Relaxed structures from a DFT study of gaseous Al(acac)2; name: bis(acetylacetonato)aluminium

They can include metastable forms and fragments. An ion may have rearranged or come apart. Learned potentials proposed many of the starting structures.

The neutral form of Al(acac)2 (1 Al, 10 C, 14 H and 4 O atoms, doublet), relaxed in ωB97X-D3(BJ):
29
pbc="F F F"
Al 0.022 -0.038 0.053
C -1.602 -2.76 2.523
C -0.587 -1.827 1.941
O -1.03 -1.151 0.834
C 0.697 -1.648 2.462
C 1.702 -0.803 1.984
C 3.055 -0.675 2.611
O 1.527 -0.008 0.882
H -1.208 -3.282 3.407
H -1.911 -3.516 1.779
H -2.515 -2.212 2.817
H 0.944 -2.238 3.348
H 3.243 0.367 2.926
H 3.153 -1.329 3.49
H 3.848 -0.938 1.888
C -1.584 3.572 -1.076
C -0.969 2.212 -1.229
O -0.708 1.601 -0.131
C -0.709 1.672 -2.498
C -0.134 0.405 -2.68
C 0.128 -0.137 -4.054
O 0.202 -0.367 -1.711
H -1.788 4.051 -2.042
H -0.904 4.203 -0.484
H -2.519 3.475 -0.504
H -0.964 2.261 -3.378
H -0.412 -1.09 -4.167
H 1.202 -0.359 -4.147
H -0.178 0.56 -4.845

The cation of Al(acac)2 (1 Al, 10 C, 14 H and 4 O atoms, charge +1, singlet), relaxed in ωB97X-D3(BJ):
29
pbc="F F F"
Al 0.003 0.002 0
C -1.579 -2.751 2.528
C -0.571 -1.818 1.945
O -0.967 -1.161 0.894
C 0.707 -1.669 2.499
C 1.685 -0.806 1.986
C 3.033 -0.682 2.614
O 1.489 -0.059 0.939
H -1.197 -3.28 3.41
H -1.878 -3.478 1.757
H -2.48 -2.178 2.798
H 0.955 -2.258 3.381
H 3.195 0.369 2.903
H 3.146 -1.331 3.49
H 3.799 -0.93 1.862
C -1.587 3.574 -1.088
C -0.976 2.221 -1.24
O -0.713 1.603 -0.126
C -0.708 1.668 -2.499
C -0.135 0.404 -2.691
C 0.131 -0.142 -4.054
O 0.203 -0.376 -1.706
H -1.788 4.052 -2.054
H -0.91 4.205 -0.492
H -2.524 3.478 -0.517
H -0.961 2.255 -3.381
H -0.409 -1.096 -4.166
H 1.206 -0.368 -4.143
H -0.17 0.552 -4.847

The anion of Al(acac)2 (1 Al, 10 C, 14 H and 4 O atoms, charge -1, singlet), relaxed in ωB97X-D3(BJ):
29
pbc="F F F"
Al 0.009 0.001 0.004
C 2.566 3.157 -0.359
C 1.443 2.22 -0.701
O 1.264 1.224 0.192
C 0.65 2.364 -1.846
C -0.409 1.53 -2.225
C -1.221 1.748 -3.469
O -0.788 0.456 -1.499
H 2.396 3.63 0.627
H 3.525 2.611 -0.286
H 2.674 3.953 -1.113
H 0.878 3.207 -2.506
H -2.29 1.885 -3.221
H -0.876 2.633 -4.027
H -1.161 0.868 -4.137
C 0.945 -3.922 0.605
C 0.281 -2.594 0.825
O 0.661 -1.635 -0.047
C -0.651 -2.365 1.844
C -1.307 -1.155 2.105
C -2.297 -0.983 3.22
O -1.101 -0.041 1.371
H 0.606 -4.671 1.338
H 0.731 -4.305 -0.411
H 2.045 -3.83 0.682
H -0.89 -3.21 2.498
H -3.282 -0.668 2.826
H -1.968 -0.191 3.919
H -2.433 -1.916 3.79
